Relaxed structures from a DFT study of Ru (P63/mmc); under a constant hydrostatic tension of 2 GPa, in shear on (0001) along [1-100]

They can include metastable forms, forms that only their symmetry keeps from distorting, and reference structures, such as a clean host or a free molecule. Many lattices were held, and may come from another functional.

The crystal (Ru), relaxed in r2SCAN with the lattice free, under a hydrostatic tension of 2 GPa:
{"group": "P6_3/mmc", "cell": {"a": 2.71, "c": 4.268}, "sites": [["Ru", "2c", "1/3", "2/3", 0.25]]}

The crystal (Ru), relaxed in r2SCAN with its shear strain held at 1.4% and its other strains free, under a hydrostatic tension of 2 GPa:
{"group": "C2/m", "cell": {"a": 4.693, "b": 2.71, "c": 4.269, "beta": 90.8}, "sites": [["Ru", "4i", 0.1667, 0.5, 0.25]]}

The crystal (Ru), relaxed in r2SCAN with its shear strain held at 3.5% and its other strains free, under a hydrostatic tension of 2 GPa:
{"group": "C2/m", "cell": {"a": 4.693, "b": 2.71, "c": 4.275, "beta": 92.0}, "sites": [["Ru", "4i", 0.1671, 0.5, 0.25]]}

The crystal (Ru), relaxed in r2SCAN with its shear strain held at 7% and its other strains free, under a hydrostatic tension of 2 GPa:
{"group": "C2/m", "cell": {"a": 4.69, "b": 2.709, "c": 4.295, "beta": 93.99}, "sites": [["Ru", "4i", 0.1684, 0.5, 0.2499]]}

The crystal (Ru), relaxed in r2SCAN with its shear strain held at 10.5% and its other strains free, under a hydrostatic tension of 2 GPa:
{"group": "C2/m", "cell": {"a": 4.688, "b": 2.708, "c": 4.328, "beta": 95.94}, "sites": [["Ru", "4i", 0.1714, 0.5, 0.249]]}

The crystal (Ru), relaxed in r2SCAN with its shear strain held at 14% and its other strains free, under a hydrostatic tension of 2 GPa:
{"group": "C2/m", "cell": {"a": 4.69, "b": 2.702, "c": 4.371, "beta": 97.86}, "sites": [["Ru", "4i", 0.1773, 0.5, 0.7465]]}

The crystal (Ru), relaxed in r2SCAN with its shear strain held at 17.5% and its other strains free, under a hydrostatic tension of 2 GPa:
{"group": "C2/m", "cell": {"a": 4.678, "b": 2.694, "c": 4.437, "beta": 99.69}, "sites": [["Ru", "4i", 0.1897, 0.5, 0.7414]]}

The crystal (Ru), relaxed in r2SCAN with its shear strain held at 12.25% and its other strains free, under a hydrostatic tension of 2 GPa:
{"group": "C2/m", "cell": {"a": 4.689, "b": 2.705, "c": 4.347, "beta": 96.91}, "sites": [["Ru", "4i", 0.1738, 0.5, 0.748]]}

The crystal (Ru), relaxed in PBEsol with the lattice free, under a hydrostatic tension of 2 GPa:
{"group": "P6_3/mmc", "cell": {"a": 2.697, "c": 4.254}, "sites": [["Ru", "2c", "1/3", "2/3", 0.25]]}

The crystal (Ru), relaxed in PBEsol with its shear strain held at 1.4% and its other strains free, under a hydrostatic tension of 2 GPa:
{"group": "C2/m", "cell": {"a": 4.672, "b": 2.697, "c": 4.256, "beta": 90.8}, "sites": [["Ru", "4i", 0.1667, 0.5, 0.25]]}

The crystal (Ru), relaxed in PBEsol with its shear strain held at 3.5% and its other strains free, under a hydrostatic tension of 2 GPa:
{"group": "C2/m", "cell": {"a": 4.671, "b": 2.697, "c": 4.261, "beta": 92.0}, "sites": [["Ru", "4i", 0.1671, 0.5, 0.25]]}

The crystal (Ru), relaxed in PBEsol with its shear strain held at 7% and its other strains free, under a hydrostatic tension of 2 GPa:
{"group": "C2/m", "cell": {"a": 4.668, "b": 2.697, "c": 4.282, "beta": 93.99}, "sites": [["Ru", "4i", 0.1684, 0.5, 0.7499]]}

The crystal (Ru), relaxed in PBEsol with its shear strain held at 10.5% and its other strains free, under a hydrostatic tension of 2 GPa:
{"group": "C2/m", "cell": {"a": 4.665, "b": 2.695, "c": 4.314, "beta": 95.94}, "sites": [["Ru", "4i", 0.1715, 0.5, 0.249]]}

The crystal (Ru), relaxed in PBEsol with its shear strain held at 14% and its other strains free, under a hydrostatic tension of 2 GPa:
{"group": "C2/m", "cell": {"a": 4.666, "b": 2.69, "c": 4.358, "beta": 97.86}, "sites": [["Ru", "4i", 0.1774, 0.5, 0.2465]]}

The crystal (Ru), relaxed in PBEsol with its shear strain held at 17.5% and its other strains free, under a hydrostatic tension of 2 GPa:
{"group": "C2/m", "cell": {"a": 4.654, "b": 2.682, "c": 4.424, "beta": 99.69}, "sites": [["Ru", "4i", 0.1902, 0.5, 0.2414]]}

The crystal (Ru), relaxed in PBEsol with its shear strain held at 12.25% and its other strains free, under a hydrostatic tension of 2 GPa:
{"group": "C2/m", "cell": {"a": 4.666, "b": 2.693, "c": 4.334, "beta": 96.91}, "sites": [["Ru", "4i", 0.1739, 0.5, 0.248]]}

The crystal (Ru), relaxed in RPBE with the lattice free, under a hydrostatic tension of 2 GPa:
{"group": "P6_3/mmc", "cell": {"a": 2.742, "c": 4.32}, "sites": [["Ru", "2c", "1/3", "2/3", 0.25]]}

The crystal (Ru), relaxed in RPBE with its shear strain held at 1.4% and its other strains free, under a hydrostatic tension of 2 GPa:
{"group": "C2/m", "cell": {"a": 4.748, "b": 2.742, "c": 4.321, "beta": 90.8}, "sites": [["Ru", "4i", 0.1667, 0.5, 0.25]]}

The crystal (Ru), relaxed in RPBE with its shear strain held at 3.5% and its other strains free, under a hydrostatic tension of 2 GPa:
{"group": "C2/m", "cell": {"a": 4.747, "b": 2.742, "c": 4.327, "beta": 92.0}, "sites": [["Ru", "4i", 0.1671, 0.5, 0.25]]}

The crystal (Ru), relaxed in RPBE with its shear strain held at 7% and its other strains free, under a hydrostatic tension of 2 GPa:
{"group": "C2/m", "cell": {"a": 4.745, "b": 2.741, "c": 4.348, "beta": 93.99}, "sites": [["Ru", "4i", 0.1684, 0.5, 0.2499]]}

The crystal (Ru), relaxed in RPBE with its shear strain held at 10.5% and its other strains free, under a hydrostatic tension of 2 GPa:
{"group": "C2/m", "cell": {"a": 4.744, "b": 2.739, "c": 4.381, "beta": 95.94}, "sites": [["Ru", "4i", 0.1716, 0.5, 0.2488]]}

The crystal (Ru), relaxed in RPBE with its shear strain held at 14% and its other strains free, under a hydrostatic tension of 2 GPa:
{"group": "C2/m", "cell": {"a": 4.745, "b": 2.733, "c": 4.426, "beta": 97.85}, "sites": [["Ru", "4i", 0.1777, 0.5, 0.2463]]}

The crystal (Ru), relaxed in RPBE with its shear strain held at 17.5% and its other strains free, under a hydrostatic tension of 2 GPa:
{"group": "C2/m", "cell": {"a": 4.735, "b": 2.725, "c": 4.493, "beta": 99.69}, "sites": [["Ru", "4i", 0.19, 0.5, 0.2411]]}

The crystal (Ru), relaxed in RPBE with its shear strain held at 12.25% and its other strains free, under a hydrostatic tension of 2 GPa:
{"group": "C2/m", "cell": {"a": 4.745, "b": 2.737, "c": 4.401, "beta": 96.91}, "sites": [["Ru", "4i", 0.174, 0.5, 0.2478]]}
